Relaxed structures from a DFT study of In on Hf's site near the interface of amorphous HfO2 on amorphous InGaZn4O7

They can include metastable forms and reference structures, such as a clean host or a free molecule. Learned potentials proposed many of the starting structures, and made any amorphous part.

A periodic cell (Ga11Hf39In12O157Zn44, charge -1), relaxed in r2SCAN:
263
Lattice="11 0 0 0 11 0 0 0 26.5684" pbc="T T T"
O 4.383 8.631 0.143
O 10.946 7.149 0.579
O 2.94 6.506 0.655
In 1.475 2.532 0.841
O 6.774 8.989 0.907
O 9.71 9.527 0.879
Zn 0.169 10.796 1.047
Zn 7.332 7.124 1.115
O 6.166 5.564 1.331
Zn 5.9 1.807 1.41
Zn 2.842 8.388 1.43
O 1.3 4.496 1.47
O 5.162 10.992 1.54
O 1.838 9.971 1.587
In 7.98 10.537 1.579
O 10.866 1.592 2.023
Zn 4.41 6.043 1.952
Zn 3.324 0.07 2.172
Zn 10.162 7.956 2.188
O 7.802 1.457 2.329
O 2.631 1.878 2.474
Zn 5.538 9.155 2.492
O 5.423 3.233 2.606
O 8.907 4.138 2.68
Zn 6.93 4.38 2.697
Ga 9.307 2.373 2.775
O 8.421 7.268 2.789
O 4.24 7.82 2.874
Zn 1.474 5.183 3.217
O 3.457 5.432 3.608
O 7.05 9.963 3.579
Zn 0.993 1.846 3.715
In 3.743 3.226 3.737
O 0.117 6.507 3.667
O 10.262 9.177 3.918
O 3.994 10.594 4.026
In 9.05 5.721 4.126
Zn 5.796 0.248 4.375
O 1.724 3.534 4.443
O 9.966 1.882 4.516
Zn 8.206 8.693 4.454
O 7.099 4.885 4.63
Ga 3.64 7.064 4.586
O 2.198 8.353 4.588
Zn 10.144 10.944 4.725
Ga 0.409 7.958 4.772
O 5.027 2.064 5.04
O 1.272 0.302 5.094
Ga 2.741 10.035 5.175
Zn 6.371 3.361 5.466
O 8.28 7.205 5.677
O 5.058 7.383 5.713
Zn 1.045 4.691 5.92
O 10.047 4.962 5.869
Zn 9.564 3.068 6.106
Zn 6.536 6.144 6.104
O 8.905 10.395 6.114
O 2.374 6.087 6.278
O 6.019 10.843 6.379
Ga 1.185 1.351 6.648
O 0.092 7.938 6.577
O 7.773 2.418 6.731
Zn 5.373 8.986 6.75
Zn 4.677 1.291 6.767
Ga 7.695 0.5 6.946
O 0.461 2.995 6.924
O 5.358 4.502 6.871
O 3.308 9.496 6.887
In 9.473 6.578 7.335
O 2.855 1.129 7.404
Zn 10.206 9.564 7.385
Zn 3.715 5.292 7.465
Zn 1.992 7.652 7.552
O 0.107 0.299 7.714
O 7.636 5.524 7.967
O 6.36 8.34 8.345
In 6.591 3.646 8.41
O 5.243 2.007 8.496
Ga 2.671 10.451 8.47
Zn 0.652 3.881 8.721
O 10.704 5.571 8.733
O 7.713 0.264 8.758
O 3.506 6.895 8.833
O 9.414 8.383 8.761
O 1.461 9.082 8.831
O 2.619 4.133 8.864
Zn 3.327 2.347 9.208
Ga 0.246 0.918 9.455
Zn 4.648 8.35 9.456
Zn 5.746 0.548 9.643
In 6.748 6.452 9.61
O 4.205 10.242 9.59
O 2.051 0.762 9.837
O 10.682 2.593 9.806
In 7.717 9.338 9.81
O 5.359 4.878 10.011
In 10.975 8.935 10.34
Zn 8.275 1.334 10.448
O 7.382 3.104 10.391
In 3.298 5.503 10.426
O 10.118 10.87 10.404
Ga 10.296 5.912 10.471
O 8.443 6.114 10.875
O 6.057 7.98 10.857
O 4.101 2.066 11.028
O 0.558 7.093 11.09
O 6.901 10.972 11.103
Zn 5.591 3.337 11.351
O 8.951 8.86 11.502
In 3.335 10.952 11.535
Zn 8.422 4.257 11.626
O 10.422 4.537 11.713
Zn 10.761 2.615 11.773
O 1.592 9.752 11.912
O 2.287 4.558 12.02
O 3.724 6.86 12.082
Zn 2.079 7.926 12.244
O 9.082 1.577 12.309
Zn 9.427 10.61 12.28
Zn 2.744 2.637 12.366
Zn 8.32 7.387 12.562
Ga 5.171 7.92 12.591
O 4.721 9.704 12.577
O 1.027 1.766 12.914
Zn 6.378 10.759 12.964
O 5.141 3.987 13.138
Zn 0.564 5.434 13.074
O 6.566 7.013 13.409
O 3.714 0.881 13.456
O 8.162 4.076 13.533
Zn 3.482 5.106 13.539
Zn 1.068 10.795 13.695
O 6.542 1.6 13.786
O 1.428 7.056 13.826
Ga 8.276 2.251 13.896
O 9.583 6.648 13.859
O 10.222 9.923 13.897
Zn 6.464 5.067 13.96
O 2.935 3.157 14.35
O 7.204 9.581 14.277
Zn 10.797 8.081 14.383
O 10.913 4.211 14.577
Zn 4.048 10.203 14.617
Hf 4.793 2.212 14.663
O 4.527 8.174 14.733
Hf 1.113 2.629 14.934
O 2.172 9.605 14.87
O 9.364 1.515 15.192
Hf 9.269 5.215 15.292
O 3.177 5.682 15.346
Hf 8.779 10.28 15.411
O 1.031 0.784 15.546
Hf 2.61 7.615 15.549
Hf 6.528 7.836 15.538
O 7.261 5.866 15.571
O 4.748 0.682 16.014
O 5.097 3.731 16.028
O 8.474 8.322 16.133
O 8.178 3.716 16.189
O 0.676 7.867 16.208
O 7.543 0.46 16.523
O 1.777 3.288 16.738
O 10.288 9.939 16.663
Hf 1.345 10.25 16.879
O 9.773 5.981 17.043
O 5.47 6.63 17.015
O 5.887 9.137 17.006
Hf 3.37 4.584 17.06
Hf 8.718 2.062 17.24
O 2.975 8.892 17.177
Hf 6.61 4.746 17.359
Hf 10.14 7.953 17.524
Hf 5.846 0.091 17.652
O 2.968 6.347 17.973
O 1.934 0.712 18.071
O 10.223 3.502 18.086
Hf 4.496 7.961 18.188
O 10.163 1.012 18.281
O 7.244 2.909 18.333
Hf 0.91 2.329 18.496
O 4.883 4.352 18.472
O 7.694 5.844 18.717
O 0.445 9.308 18.674
O 8.77 8.703 18.93
O 7.505 0.351 18.987
O 4.762 9.919 18.994
O 2.358 3.797 19.093
O 5.095 1.539 19.201
Hf 9.56 5.125 19.177
O 0.054 6.735 19.18
Hf 9.349 10.637 19.576
O 5.636 7.432 19.835
In 1.823 5.731 19.948
Hf 4.181 3.3 20.062
Hf 7.194 2.034 20.315
Hf 7.654 7.722 20.295
O 8.599 3.656 20.413
O 0.608 2.054 20.509
O 2.803 7.649 20.503
Hf 1.132 8.866 20.451
Hf 4.365 0.037 20.562
O 2.397 10.415 20.593
O 10.847 4.683 20.814
O 8.965 1.156 20.855
O 8.913 6.42 20.97
O 5.884 3.463 21.112
O 10.864 10.401 21.053
O 3.337 1.749 21.169
O 3.539 5.021 21.194
O 8.33 9.553 21.3
O 6.162 0.557 21.443
Hf 9.984 2.787 21.579
Hf 4.662 7.404 21.664
Hf 1.579 0.829 21.848
O 4.702 9.479 21.882
O 10.93 8.001 22.061
O 6.69 8.01 22.165
O 1.351 5.964 22.407
Hf 10.197 5.9 22.452
O 7.818 2.555 22.705
O 5.717 5.918 22.662
Hf 6.586 10.054 22.711
O 1.668 3.206 22.92
Hf 9.883 9.903 22.851
O 10.825 1.159 22.981
Hf 6.498 4.095 22.982
O 1.593 9.728 22.978
Hf 2.864 4.673 23.1
O 10.259 3.945 23.255
O 3.531 7.35 23.356
O 8.242 5.5 23.465
Hf 1.486 7.717 23.5
O 4.579 3.511 23.634
O 8.268 10.907 23.578
O 2.424 0.986 23.76
O 8.814 8.298 23.802
Hf 7.092 7.099 24.093
O 5.696 0.63 24.252
Hf 0.471 2.507 24.511
O 10.932 6.741 24.54
O 6.03 8.921 24.509
Hf 7.731 1.537 24.652
O 10.775 9.685 24.742
Hf 4.046 1.912 24.855
Zn 9.088 4.189 24.925
O 2.452 5.697 24.86
O 7.139 3.596 24.996
Hf 1.83 10.458 24.966
O 9.507 2.116 25.158
O 5.586 6.147 25.271
O 2.138 8.456 25.305
Hf 3.895 7.188 25.454
O 2.346 2.938 25.556
Hf 9.824 8.123 25.66
O 3.634 0.053 25.8
O 10.941 4.141 25.772
O 8.173 7.009 25.922
O 0.809 0.89 26.046
Hf 5.532 10.208 26.065
O 7.24 0.437 26.34
Zn 5.873 4.428 26.275
O 5.046 2.648 26.411
Hf 1.073 5.675 26.401

A periodic cell (Ga11Hf39In12O157Zn44, charge -1), relaxed in HSE06:
263
Lattice="11 0 0 0 11 0 0 0 26.5684" pbc="T T T"
O 4.372 8.621 0.121
O 2.916 6.511 0.649
O 10.923 7.148 0.573
In 1.513 2.524 0.822
O 6.76 8.983 0.908
O 9.702 9.534 0.886
Zn 0.176 10.801 1.036
Zn 7.326 7.114 1.111
O 6.152 5.556 1.33
Zn 5.9 1.792 1.391
O 1.315 4.48 1.446
Zn 2.835 8.396 1.419
O 5.15 10.98 1.534
O 1.827 9.969 1.615
In 7.968 10.526 1.566
Zn 4.401 6.064 1.947
O 10.898 1.607 2.001
Zn 3.317 0.069 2.189
Zn 10.161 7.959 2.192
O 7.838 1.436 2.304
O 2.649 1.889 2.456
Zn 5.532 9.162 2.501
O 5.45 3.2 2.616
Ga 9.329 2.363 2.749
O 8.917 4.124 2.678
Zn 6.936 4.376 2.693
O 8.431 7.242 2.786
O 4.226 7.827 2.87
Zn 1.492 5.169 3.195
O 3.474 5.426 3.6
O 7.057 9.952 3.575
Zn 1.008 1.848 3.708
In 3.765 3.22 3.723
O 0.132 6.491 3.669
O 10.27 9.159 3.93
O 3.998 10.59 4.038
In 9.067 5.698 4.121
Zn 5.8 0.238 4.39
O 1.754 3.53 4.424
Zn 8.218 8.657 4.419
O 9.986 1.873 4.488
O 7.122 4.87 4.621
Ga 3.644 7.056 4.586
O 2.203 8.344 4.608
Zn 10.155 10.935 4.734
Ga 0.416 7.938 4.776
O 5.025 2.076 5.047
O 1.29 0.302 5.101
Ga 2.748 10.025 5.183
Zn 6.39 3.355 5.481
O 8.305 7.183 5.67
O 5.077 7.383 5.686
Zn 1.064 4.672 5.905
O 10.064 4.948 5.858
Zn 9.588 3.05 6.09
Zn 6.553 6.138 6.079
O 8.935 10.416 6.137
O 2.396 6.071 6.263
O 6.041 10.846 6.379
O 0.1 7.917 6.577
Ga 1.208 1.332 6.663
O 7.795 2.409 6.735
Zn 5.392 8.979 6.742
Zn 4.692 1.291 6.772
O 0.483 2.976 6.914
O 5.399 4.509 6.88
O 3.323 9.491 6.89
Ga 7.71 0.499 6.963
In 9.493 6.558 7.329
O 2.874 1.107 7.413
Zn 10.217 9.551 7.394
Zn 3.734 5.275 7.455
Zn 2.006 7.636 7.55
O 0.148 0.278 7.733
O 7.677 5.505 7.978
O 6.384 8.328 8.335
In 6.613 3.643 8.415
O 5.275 2.007 8.494
Ga 2.685 10.434 8.483
Zn 0.676 3.87 8.716
O 10.722 5.562 8.734
O 7.726 0.248 8.769
O 2.651 4.11 8.842
O 3.524 6.875 8.823
O 9.427 8.368 8.765
O 1.478 9.063 8.838
Zn 3.35 2.325 9.216
Zn 4.672 8.332 9.43
Ga 0.279 0.9 9.471
In 6.792 6.438 9.596
O 4.216 10.218 9.599
Zn 5.744 0.539 9.655
O 2.08 0.739 9.848
O 10.739 2.578 9.816
In 7.737 9.333 9.806
O 5.396 4.879 9.999
In 10.992 8.925 10.338
O 7.401 3.1 10.385
In 3.337 5.482 10.396
O 10.155 10.852 10.414
Zn 8.269 1.322 10.47
Ga 10.314 5.906 10.468
O 6.091 7.961 10.82
O 8.463 6.104 10.875
O 4.138 2.02 11.026
O 0.543 7.102 11.108
O 6.908 10.955 11.107
Zn 5.605 3.321 11.342
O 8.957 8.858 11.492
Zn 8.449 4.248 11.624
In 3.357 10.919 11.553
O 10.446 4.54 11.715
Zn 10.788 2.615 11.78
O 1.621 9.746 11.932
O 2.343 4.524 11.954
O 3.743 6.864 12.044
O 9.101 1.576 12.31
Zn 2.087 7.912 12.28
Zn 9.446 10.595 12.283
Zn 2.775 2.621 12.365
Ga 5.204 7.905 12.515
Zn 8.351 7.383 12.563
O 4.732 9.664 12.59
O 1.053 1.77 12.928
Zn 6.364 10.764 12.975
O 5.163 3.983 13.121
Zn 0.478 5.495 13.123
O 6.567 7.04 13.402
O 3.767 0.852 13.459
O 8.177 4.075 13.531
Zn 3.491 5.117 13.456
Zn 1.085 10.791 13.726
O 6.56 1.606 13.786
Ga 8.29 2.252 13.891
Zn 6.477 5.071 13.947
O 9.621 6.65 13.863
O 1.441 7.054 13.861
O 10.227 9.938 13.916
O 7.237 9.609 14.284
O 2.958 3.13 14.354
Zn 10.833 8.106 14.422
O 10.908 4.21 14.599
Hf 4.811 2.224 14.659
Zn 4.022 10.182 14.67
Hf 1.128 2.639 14.935
O 4.525 8.195 14.854
O 2.147 9.601 14.925
O 9.359 1.539 15.208
O 3.216 5.663 15.243
Hf 9.268 5.225 15.313
Hf 8.798 10.307 15.434
O 7.278 5.882 15.534
Hf 6.556 7.867 15.518
O 1.036 0.811 15.566
Hf 2.624 7.579 15.649
O 4.753 0.733 16.031
O 5.115 3.768 16.026
O 8.502 8.341 16.131
O 8.169 3.747 16.206
O 0.673 7.867 16.244
O 7.551 0.495 16.534
O 1.773 3.329 16.74
O 10.291 9.956 16.697
Hf 1.353 10.283 16.912
Hf 3.369 4.634 16.982
O 5.62 6.692 17.045
O 5.929 9.204 16.993
O 9.738 5.999 17.068
O 3.001 9.025 17.209
Hf 8.707 2.096 17.256
Hf 6.604 4.796 17.35
Hf 10.141 7.967 17.544
O 3.04 6.537 17.595
Hf 5.853 0.149 17.651
O 1.912 0.771 18.101
O 10.2 3.532 18.103
Hf 4.56 8.052 18.109
O 10.149 1.048 18.3
O 7.226 2.951 18.339
O 4.835 4.437 18.447
Hf 0.894 2.384 18.505
O 0.449 9.303 18.697
O 7.679 5.886 18.767
O 8.761 8.721 18.946
O 7.502 0.397 18.989
O 4.8 9.97 18.999
O 2.309 3.924 19.102
O 5.094 1.587 19.207
Hf 9.528 5.146 19.197
O 0.04 6.702 19.203
Hf 9.33 10.662 19.584
O 5.58 7.468 19.826
Hf 4.158 3.355 20.036
In 1.668 5.665 20.199
Hf 7.166 2.059 20.313
Hf 7.623 7.712 20.27
O 8.569 3.665 20.43
O 0.565 2.094 20.516
Hf 1.129 8.887 20.476
Hf 4.352 0.076 20.556
O 2.719 7.574 20.575
O 2.394 10.43 20.625
O 8.934 1.167 20.871
O 10.779 4.692 20.867
O 8.879 6.437 21.001
O 3.297 1.794 21.105
O 5.851 3.488 21.107
O 10.838 10.408 21.059
O 3.492 4.967 21.269
O 8.303 9.564 21.304
O 6.133 0.58 21.449
Hf 9.937 2.792 21.602
Hf 4.634 7.417 21.662
Hf 1.559 0.878 21.84
O 4.694 9.488 21.86
O 6.669 8.009 22.148
O 10.927 7.969 22.055
O 1.309 5.902 22.453
Hf 10.118 5.922 22.513
O 7.783 2.562 22.714
O 5.701 5.932 22.663
Hf 6.581 10.048 22.677
O 1.613 3.127 22.912
Hf 9.873 9.889 22.851
O 10.815 1.145 23.006
Hf 6.462 4.102 22.982
O 1.529 9.694 22.966
Hf 2.816 4.589 23.153
O 10.215 3.942 23.284
O 3.519 7.366 23.367
O 8.205 5.493 23.484
Hf 1.477 7.691 23.492
O 4.555 3.497 23.642
O 8.252 10.89 23.585
O 2.506 0.913 23.698
O 8.823 8.262 23.778
Hf 7.062 7.112 24.087
O 5.684 0.64 24.264
Hf 0.399 2.51 24.534
O 10.914 6.741 24.544
O 6.042 8.938 24.491
Hf 7.696 1.522 24.641
O 10.747 9.691 24.752
Hf 4.04 1.876 24.853
O 2.424 5.695 24.862
Hf 1.817 10.45 24.922
O 7.1 3.583 24.995
Zn 9.039 4.177 24.953
O 9.462 2.113 25.188
O 5.563 6.152 25.267
O 2.113 8.456 25.291
Hf 3.867 7.179 25.45
O 2.312 2.933 25.503
Hf 9.81 8.126 25.659
O 3.614 0.038 25.8
O 10.903 4.149 25.785
O 8.154 7.026 25.911
O 0.814 0.89 26.02
Hf 5.519 10.197 26.067
O 7.213 0.434 26.342
Zn 5.84 4.423 26.273
O 4.998 2.647 26.419
Hf 1.047 5.673 26.403

A periodic cell (Ga11Hf39In12O157Zn44, net moment 1 μB), relaxed in HSE06:
263
Lattice="11 0 0 0 11 0 0 0 26.5684" pbc="T T T"
O 4.377 8.623 0.121
O 2.92 6.513 0.646
O 10.917 7.158 0.576
In 1.53 2.52 0.834
O 6.763 8.989 0.902
O 9.704 9.542 0.872
Zn 0.19 10.801 1.027
Zn 7.326 7.119 1.11
O 6.152 5.561 1.323
Zn 5.892 1.798 1.408
Zn 2.837 8.4 1.415
O 1.333 4.479 1.458
O 5.149 10.984 1.534
O 1.827 9.967 1.635
In 7.971 10.532 1.56
Zn 4.398 6.051 1.945
O 10.905 1.608 1.992
Zn 3.319 0.063 2.207
Zn 10.161 7.966 2.197
O 7.836 1.443 2.289
O 2.653 1.882 2.469
Zn 5.541 9.165 2.498
O 5.437 3.216 2.617
Ga 9.333 2.364 2.736
O 8.916 4.125 2.669
Zn 6.935 4.378 2.69
O 8.43 7.241 2.783
O 4.236 7.827 2.855
Zn 1.491 5.162 3.215
O 3.472 5.43 3.609
O 7.065 9.953 3.572
Zn 1.006 1.841 3.714
In 3.761 3.22 3.738
O 0.128 6.482 3.67
O 10.275 9.147 3.93
O 4.004 10.569 4.046
In 9.067 5.691 4.117
Zn 5.803 0.229 4.394
O 1.753 3.522 4.434
Zn 8.215 8.644 4.414
O 9.984 1.863 4.476
O 7.121 4.859 4.62
Ga 3.667 7.071 4.558
O 2.209 8.327 4.622
Zn 10.154 10.927 4.72
Ga 0.42 7.924 4.779
O 5.024 2.064 5.048
O 1.292 0.29 5.107
Ga 2.749 10.014 5.192
Zn 6.387 3.346 5.478
O 8.303 7.171 5.669
O 5.079 7.373 5.683
Zn 1.052 4.646 5.923
O 10.057 4.928 5.856
Zn 9.581 3.031 6.082
Zn 6.551 6.124 6.075
O 8.938 10.415 6.131
O 2.365 6.037 6.308
O 6.043 10.837 6.383
O 0.09 7.9 6.578
Ga 1.203 1.306 6.675
O 7.79 2.395 6.74
Zn 5.395 8.972 6.731
Zn 4.684 1.277 6.772
O 0.466 2.945 6.924
O 5.397 4.491 6.888
O 3.337 9.492 6.897
Ga 7.71 0.487 6.962
In 9.494 6.528 7.321
O 2.871 1.099 7.433
Zn 10.203 9.53 7.374
Zn 3.725 5.243 7.459
Zn 1.988 7.588 7.565
O 0.167 0.231 7.75
O 7.68 5.474 7.974
O 6.388 8.305 8.323
In 6.618 3.61 8.409
O 5.275 1.983 8.501
Ga 2.687 10.408 8.491
Zn 0.662 3.837 8.724
O 10.715 5.535 8.739
O 7.731 0.224 8.77
O 3.53 6.839 8.838
O 9.425 8.35 8.76
O 2.637 4.083 8.87
O 1.501 9.018 8.852
Zn 3.345 2.296 9.217
Zn 4.668 8.307 9.397
Ga 0.286 0.859 9.485
Zn 5.766 0.504 9.629
In 6.787 6.403 9.58
O 4.231 10.194 9.609
O 10.728 2.533 9.824
In 7.734 9.303 9.793
O 2.084 0.697 9.868
O 5.395 4.851 10.021
In 10.977 8.887 10.307
O 7.4 3.066 10.39
In 3.335 5.447 10.405
O 10.164 10.816 10.441
Zn 8.28 1.297 10.477
Ga 10.311 5.87 10.475
O 6.092 7.931 10.797
O 8.456 6.066 10.871
O 4.112 2.024 11.036
O 0.537 7.077 11.104
O 6.914 10.931 11.111
Zn 5.601 3.288 11.34
O 8.943 8.818 11.488
Zn 8.448 4.208 11.619
In 3.394 10.889 11.559
O 10.446 4.497 11.713
Zn 10.765 2.568 11.785
O 1.648 9.708 11.924
O 2.315 4.513 11.991
O 3.741 6.825 12.07
O 9.099 1.53 12.345
Zn 2.062 7.853 12.261
Zn 9.386 10.543 12.289
Zn 2.756 2.591 12.378
Zn 8.346 7.329 12.539
Ga 5.22 7.873 12.467
O 4.76 9.626 12.622
O 1.032 1.724 12.944
Zn 6.383 10.78 12.98
O 5.162 3.96 13.141
Zn 0.573 5.375 13.103
O 3.844 0.843 13.44
O 6.559 7.03 13.405
O 8.193 4.052 13.53
Zn 3.506 5.083 13.467
Zn 1.007 10.786 13.615
O 6.597 1.611 13.822
Ga 8.335 2.237 13.944
Zn 6.498 5.056 13.934
O 9.593 6.608 13.854
O 1.408 7.013 13.871
O 10.213 9.915 13.938
O 7.23 9.618 14.311
O 2.909 3.066 14.365
Zn 10.771 8.05 14.411
O 2.277 9.475 14.511
Hf 4.816 2.235 14.646
O 10.946 4.148 14.596
Zn 4.17 10.181 14.689
O 4.531 8.166 14.94
Hf 1.097 2.521 14.976
O 9.503 1.568 15.237
O 3.169 5.624 15.245
Hf 9.288 5.175 15.282
O 1.202 0.593 15.528
O 7.285 5.865 15.529
Hf 6.588 7.858 15.507
Hf 8.809 10.303 15.462
Hf 2.615 7.547 15.605
O 4.763 0.726 16.011
O 5.066 3.772 16.047
O 8.537 8.338 16.112
O 8.159 3.715 16.186
O 0.682 8.065 16.214
O 7.552 0.567 16.461
O 1.762 3.273 16.745
O 10.204 10.02 16.852
Hf 3.34 4.638 17.001
O 9.766 6.02 16.996
O 2.969 9.178 17.004
O 5.971 9.245 16.985
O 5.664 6.733 17.061
Hf 1.28 10.345 17.138
Hf 8.709 2.1 17.292
Hf 6.603 4.817 17.337
O 3.052 6.634 17.527
Hf 5.867 0.193 17.629
Hf 10.145 7.956 17.559
Hf 4.566 8.115 18.039
O 10.184 3.573 18.111
O 1.907 0.842 18.213
O 10.205 1.099 18.327
O 7.237 3.012 18.35
O 4.824 4.5 18.441
Hf 0.873 2.477 18.565
O 7.679 5.925 18.745
O 0.458 9.29 18.804
O 7.555 0.468 18.912
O 8.761 8.729 18.933
O 4.731 10.034 18.936
O 2.303 4.027 19.071
O 5.118 1.632 19.188
Hf 9.498 5.162 19.217
O 0.008 6.661 19.153
Hf 9.35 10.668 19.579
O 5.543 7.542 19.781
Hf 4.168 3.426 20.042
In 1.624 5.709 20.239
Hf 7.16 2.092 20.303
Hf 7.602 7.743 20.255
Hf 4.344 0.135 20.527
O 8.541 3.703 20.453
O 0.546 2.186 20.556
O 2.695 7.601 20.59
Hf 1.166 8.967 20.619
O 2.391 10.526 20.65
O 8.926 1.196 20.849
O 10.74 4.725 20.894
O 8.855 6.475 21.004
O 3.302 1.87 21.075
O 5.852 3.521 21.108
O 10.819 10.471 21.091
O 3.478 4.995 21.276
O 8.289 9.594 21.273
O 6.131 0.606 21.416
Hf 9.885 2.821 21.643
Hf 4.621 7.45 21.648
O 4.679 9.527 21.823
Hf 1.562 0.985 21.857
O 6.649 8.047 22.132
O 10.915 7.98 22.074
O 1.294 5.906 22.462
Hf 10.085 5.953 22.53
O 5.706 5.957 22.628
O 7.789 2.587 22.712
Hf 6.55 10.082 22.669
O 1.623 3.123 22.931
O 1.568 9.652 22.929
Hf 9.843 9.911 22.858
O 10.818 1.175 23.033
Hf 6.463 4.134 22.988
Hf 2.813 4.604 23.164
O 10.209 3.968 23.315
O 3.518 7.362 23.361
O 8.188 5.512 23.481
Hf 1.465 7.676 23.526
O 4.554 3.524 23.649
O 8.234 10.915 23.571
O 2.553 0.902 23.669
O 8.805 8.283 23.773
Hf 7.046 7.139 24.075
O 5.681 0.655 24.242
O 6.019 8.954 24.478
Hf 0.379 2.531 24.566
O 10.887 6.743 24.554
Hf 7.684 1.538 24.655
O 10.763 9.681 24.721
Hf 4.044 1.889 24.853
O 2.397 5.719 24.86
Hf 1.831 10.458 24.891
O 7.104 3.6 24.995
Zn 9.032 4.201 24.981
O 9.45 2.121 25.207
O 5.558 6.15 25.243
O 2.123 8.472 25.298
O 2.31 2.939 25.508
Hf 3.869 7.185 25.45
Hf 9.798 8.139 25.665
O 3.613 0.048 25.795
O 10.888 4.16 25.817
O 8.143 7.039 25.9
O 0.825 0.886 26.001
Hf 5.513 10.204 26.072
O 7.213 0.429 26.329
Zn 5.842 4.43 26.276
O 5.016 2.644 26.414
Hf 1.043 5.677 26.429
